Relaxed structures: In0.375Ga0.625As0.8125Sb0.1875/Al0.0625Ga0.9375As0.125Sb0.875 on InP(001)

Each layer is strained to the substrate's lattice, and an alloy is one quasirandom cell.

Bulk Al0.0625Ga0.9375As0.125Sb0.875, strained in its (001) plane (1 Al, 2 As, 15 Ga and 14 Sb atoms), relaxed in r2SCAN+rVV10:
32
Lattice="8.3226 0 0 0 8.3226 0 0 0 12.4145" pbc="T T T"
Al 0.003 0.011 0.797
Ga 4.162 8.321 0.778
Ga 0.097 4.145 0.879
Ga 4.069 4.161 0.865
Sb 2.104 0.014 2.362
Sb 6.222 0.025 2.366
As 2.099 4.138 2.356
Sb 6.23 4.145 2.355
Ga 2.089 6.141 3.796
Ga 2.167 2.17 3.885
Ga 6.24 6.24 3.885
Ga 6.141 2.091 3.97
Sb 0.011 2.099 5.411
As 4.137 2.102 5.405
Sb 0.023 6.226 5.406
Sb 4.143 6.226 5.407
Ga 4.145 0.097 6.874
Ga 4.161 4.068 6.894
Ga 0.012 0.002 6.961
Ga 8.322 4.162 6.988
Sb 2.099 0.017 8.507
Sb 6.221 0.017 8.509
Sb 2.105 4.147 8.505
Sb 6.218 4.144 8.506
Ga 2.086 2.084 10.081
Ga 6.24 2.098 10.108
Ga 2.1 6.241 10.059
Ga 6.223 6.223 10.081
Sb 0.019 2.105 11.654
Sb 4.146 2.1 11.666
Sb 0.017 6.214 11.651
Sb 4.145 6.221 11.666

A superlattice of the two layers (2 Al, 24 As, 37 Ga, 9 In and 24 Sb atoms), relaxed in r2SCAN:
96
Lattice="8.3226 0 0 0 8.3226 0 0 0 36.3649" pbc="T T T"
Ga 4.138 0.146 0.648
Ga 4.168 4.044 0.643
Ga 8.312 4.076 0.708
In 0.031 0.074 0.753
As 2.093 4.028 2.023
As 6.118 0.153 2.145
As 6.227 4.041 2.061
As 2.217 0.15 2.195
In 2.078 6.19 3.503
In 6.252 6.233 3.528
Ga 6.196 2.129 3.634
Ga 2.127 2.157 3.627
As 0.012 2.113 4.93
As 4.148 2.225 5.111
As 0.018 6.229 5.085
Sb 4.15 6.139 5.287
In 0.081 0.059 6.557
In 0.002 4.113 6.645
In 4.061 0.152 6.715
Ga 4.158 4.045 6.801
As 2.142 4.107 8.22
As 6.18 4.097 8.218
As 2.022 0.032 8.331
Sb 6.282 0.017 8.319
Ga 2.029 6.196 9.609
Ga 2.087 2.107 9.692
Ga 6.299 6.092 9.674
Ga 6.227 2.187 9.759
As 0.01 2.199 11.023
As 4.147 2.098 11.139
As 0.016 6.101 11.067
Sb 4.151 6.229 11.192
In 8.305 0.034 12.486
Ga 0.025 4.096 12.536
Ga 4.171 0.127 12.639
Ga 4.139 4.04 12.647
As 6.278 4.038 13.94
As 2.126 0.128 14.013
As 2.045 4.037 13.979
As 6.191 0.121 14.062
In 2.009 6.235 15.408
In 6.319 6.196 15.439
Ga 2.065 2.094 15.5
Ga 6.254 2.13 15.516
As 0.014 2.101 16.921
As 4.142 2.12 16.906
As 0.02 6.213 17.106
Sb 4.147 6.208 17.105
Al 0.004 0.048 18.323
Ga 4.162 0.149 18.391
Ga 0.085 4.094 18.446
Ga 4.068 4.01 18.507
Sb 2.079 0.056 19.945
Sb 6.247 0.077 19.95
As 2.076 4.083 19.96
Sb 6.241 4.095 19.968
Ga 2.089 6.142 21.346
Ga 6.234 6.25 21.429
Ga 2.137 2.155 21.526
Ga 6.167 2.083 21.621
As 4.135 2.099 23.021
Sb 0.019 6.228 22.973
Sb 4.142 6.229 22.977
Sb 0.013 2.094 23.074
Ga 4.145 0.088 24.48
Ga 4.159 4.08 24.496
Ga 0 4.186 24.601
Ga 0.014 8.3 24.581
Sb 2.102 0.01 26.125
Sb 6.222 0.011 26.125
Sb 2.105 4.155 26.124
Sb 6.216 4.155 26.122
Ga 2.082 2.083 27.705
Ga 6.245 2.099 27.725
Ga 2.101 6.244 27.688
Ga 6.227 6.228 27.708
Sb 0.019 2.107 29.299
Sb 4.149 2.094 29.293
Sb 0.019 6.22 29.286
Sb 4.149 6.232 29.283
Ga 4.164 8.315 30.833
Al 0.005 0.008 30.863
Ga 0.102 4.157 30.943
Ga 4.074 4.174 30.885
Sb 2.112 0.002 32.432
Sb 6.219 0.008 32.436
As 2.128 4.159 32.399
Sb 6.21 4.169 32.402
Ga 2.203 2.186 33.913
Ga 2.114 6.133 33.896
Ga 6.106 2.104 33.996
Ga 6.228 6.235 33.992
Sb 0.012 2.16 35.347
As 4.138 2.108 35.476
Sb 0.031 6.154 35.496
Sb 4.146 6.244 35.559
